Relaxed structures from a DFT study of these cases:
- bulk tetragonal (P4mm) PbTiO3; stress-free
- bulk cubic perovskite SrMoO3; stress-free
- a shorted capacitor of tetragonal (P4mm) PbTiO3 (001) between SrO-ended SrMoO3(001) electrodes; 17 cation planes thick, ending in TiO2, cubic perovskite SrMoO3 strained to fit the film, abrupt single-domain model

They can include metastable forms, forms that only their symmetry keeps from distorting, and reference structures, such as a clean host or a free molecule. Many lattices were held, and may come from another functional. Learned potentials proposed many of the starting structures, and made any amorphous part.

A periodic stack of film and electrode (3 Mo, 36 O, 8 Pb, 4 Sr and 9 Ti atoms), relaxed in r2SCAN+rVV10 with its third lattice vector free:
60
Lattice="3.8785 0 0 0 3.8785 0 0 0 48.5369" pbc="T T T"
O 1.939 0 1.658
O 0 1.939 1.658
Ti 1.939 1.939 1.907
O 1.939 1.939 3.722
Pb 0 0 4.031
O 1.939 0 5.727
O 0 1.939 5.727
Ti 1.939 1.939 5.974
O 1.939 1.939 7.79
Pb 0 0 8.1
O 1.939 0 9.795
O 0 1.939 9.795
Ti 1.939 1.939 10.041
O 1.939 1.939 11.857
Pb 0 0 12.166
O 1.939 0 13.861
O 0 1.939 13.861
Ti 1.939 1.939 14.107
O 1.939 1.939 15.924
Pb 0 0 16.233
O 1.939 0 17.927
O 0 1.939 17.927
Ti 1.939 1.939 18.169
O 1.939 1.939 19.992
Pb 0 0 20.287
O 1.939 0 21.99
O 0 1.939 21.99
Ti 1.939 1.939 22.208
O 1.939 1.939 24.052
Pb 0 0 24.296
O 1.939 0 26.041
O 0 1.939 26.041
Ti 1.939 1.939 26.204
O 1.939 1.939 28.082
Pb 0 0 28.242
O 1.939 0 30.116
O 0 1.939 30.116
Ti 1.939 1.939 30.174
Sr 0 0 32.094
O 1.939 1.939 32.065
O 1.939 0 34.106
O 0 1.939 34.106
Mo 1.939 1.939 34.12
O 1.939 1.939 36.148
Sr 0 0 36.152
O 1.939 0 38.16
O 0 1.939 38.16
Mo 1.939 1.939 38.172
Sr 0 0 40.219
O 1.939 1.939 40.169
O 1.939 0 42.129
O 0 1.939 42.129
Mo 1.939 1.939 42.202
O 1.939 1.939 44.117
Sr 0 0 44.443
O 1.939 0 46.104
O 0 1.939 46.104
Ti 1.939 1.939 46.378
O 1.939 1.939 48.19
Pb 0 0 48.496
